Relaxed crystal structures

Ni8GeSi2 (Immm), relaxed in r2SCAN:
{"group": "Immm", "cell": {"a": 3.634, "b": 6.264, "c": 10.668}, "sites": [["Ni", "4g", 0, 0.3023, 0], ["Ni", "4i", 0, 0, 0.1504], ["Ni", "8l", 0, 0.2241, 0.3369], ["Ge", "2b", 0, 0.5, 0.5], ["Si", "4j", 0.5, 0, 0.3145]]}

MgPd8Sn2 (Immm), relaxed in r2SCAN:
{"group": "Immm", "cell": {"a": 4.144, "b": 7.244, "c": 12.082}, "sites": [["Mg", "2a", 0, 0, 0], ["Pd", "4h", 0, 0.2122, 0.5], ["Pd", "4j", 0.5, 0, 0.1504], ["Pd", "8l", 0, 0.2667, 0.1609], ["Sn", "4i", 0, 0, 0.318]]}

MgRh8Sn2 (Immm), relaxed in r2SCAN:
{"group": "Immm", "cell": {"a": 3.877, "b": 7.769, "c": 11.485}, "sites": [["Mg", "2a", 0, 0, 0], ["Rh", "4h", 0, 0.2668, 0.5], ["Rh", "4j", 0.5, 0, 0.1726], ["Rh", "8l", 0, 0.2414, 0.1686], ["Sn", "4i", 0, 0, 0.3489]]}

PdPt2Zn8 (Immm), relaxed in r2SCAN:
{"group": "Immm", "cell": {"a": 4.11, "b": 6.862, "c": 11.356}, "sites": [["Pd", "2a", 0, 0, 0], ["Pt", "4i", 0, 0, 0.2966], ["Zn", "4h", 0, 0.1936, 0.5], ["Zn", "4j", 0.5, 0, 0.1475], ["Zn", "8l", 0, 0.2901, 0.1472]]}

Pd2AuCd8 (Immm), relaxed in r2SCAN:
{"group": "Immm", "cell": {"a": 4.484, "b": 7.518, "c": 12.648}, "sites": [["Pd", "4i", 0, 0, 0.303], ["Au", "2a", 0, 0, 0], ["Cd", "4h", 0, 0.1889, 0.5], ["Cd", "4j", 0.5, 0, 0.1496], ["Cd", "8l", 0, 0.2856, 0.1544]]}

Mg8Pd2Pt (Immm), relaxed in r2SCAN:
{"group": "Immm", "cell": {"a": 4.401, "b": 7.249, "c": 12.588}, "sites": [["Mg", "4g", 0, 0.3053, 0], ["Mg", "4i", 0, 0, 0.1432], ["Mg", "8l", 0, 0.2208, 0.3442], ["Pd", "4j", 0.5, 0, 0.3081], ["Pt", "2b", 0, 0.5, 0.5]]}

Co8GeSi2 (Immm), relaxed in r2SCAN:
{"group": "Immm", "cell": {"a": 3.929, "b": 5.396, "c": 11.812}, "sites": [["Co", "4g", 0, 0.2814, 0], ["Co", "4i", 0, 0, 0.1606], ["Co", "8l", 0, 0.2434, 0.3329], ["Ge", "2b", 0, 0.5, 0.5], ["Si", "4j", 0.5, 0, 0.3258]]}
